Relaxed structures: I4/mmm In(001) on I4/mmm Mn2Au(001)

1 cell of In(001) on 1 of Mn2Au(001), with [010] along [010]; the film is strained by +0.0% and +0.0% in the plane and +0.3% along its normal. The learned potential PET-MAD placed the film on the substrate, for up to three pairs of terminations. DFT then relaxed up to 6 Å on each side of the interface, with the rest of the substrate held and the rest of the film rigid, and the same atoms of each slab alone.

The interface (3 Au, 5 In and 6 Mn atoms), relaxed in r2SCAN+rVV10:
14
Lattice="3.3062 0 0 0 3.3062 0 0 0 35.84" pbc="T T F"
Au 1.653 1.653 6.84
Mn 0 0 8.266
Mn 1.653 1.653 9.641
Au 0 0 11.067
Mn 1.653 1.653 12.493
Mn 0.001 0 13.856
Au 1.654 1.654 15.27
Mn 0.001 0.001 16.685
Mn 1.655 1.655 18.026
In 0.005 0.004 19.702
In 1.676 1.673 21.95
In 0.039 0.018 24.38
In 1.693 1.665 26.745
In 0.04 0.016 29.11

The slab of I4/mmm Mn2Au(001) alone (3 Au and 6 Mn atoms), relaxed in r2SCAN+rVV10:
9
Lattice="3.3062 0 0 0 3.3062 0 0 0 25.6" pbc="T T F"
Au 1.653 1.653 7.173
Mn 0 0 8.599
Mn 1.653 1.653 9.974
Au 0 0 11.4
Mn 1.653 1.653 12.826
Mn 0 0 14.197
Au 1.653 1.653 15.618
Mn 0 0 17.074
Mn 1.653 1.653 18.43

The strained slab of I4/mmm In(001) alone (5 In atoms), relaxed in r2SCAN+rVV10:
5
Lattice="3.3062 0 0 0 3.3062 0 0 0 23.04" pbc="T T F"
In 0.045 0.019 6.6
In 1.699 1.672 9.094
In 0.047 0.02 11.506
In 1.701 1.668 13.871
In 0.048 0.019 16.236

The interface (3 Au, 5 In and 6 Mn atoms), relaxed in r2SCAN+rVV10:
14
Lattice="3.3062 0 0 0 3.3062 0 0 0 35.84" pbc="T T F"
Mn 0 0 6.684
Mn 1.653 1.653 8.059
Au 0 0 9.485
Mn 1.653 1.653 10.911
Mn 0 0 12.285
Au 1.652 1.653 13.694
Mn 3.304 0 15.092
Mn 1.649 1.652 16.473
Au 3.301 3.305 17.887
In 1.643 1.652 19.666
In 3.283 1.641 22.268
In 1.621 3.295 24.64
In 3.276 1.637 27.005
In 1.623 3.294 29.371

The slab of I4/mmm Mn2Au(001) alone (3 Au and 6 Mn atoms), relaxed in r2SCAN+rVV10:
9
Lattice="3.3062 0 0 0 3.3062 0 0 0 25.6" pbc="T T F"
Mn 0 0 7.173
Mn 1.653 1.653 8.547
Au 0 0 9.974
Mn 1.653 1.653 11.4
Mn 0 0 12.774
Au 1.653 1.653 14.207
Mn 0 0 15.618
Mn 1.653 1.653 17.038
Au 0 3.305 18.374
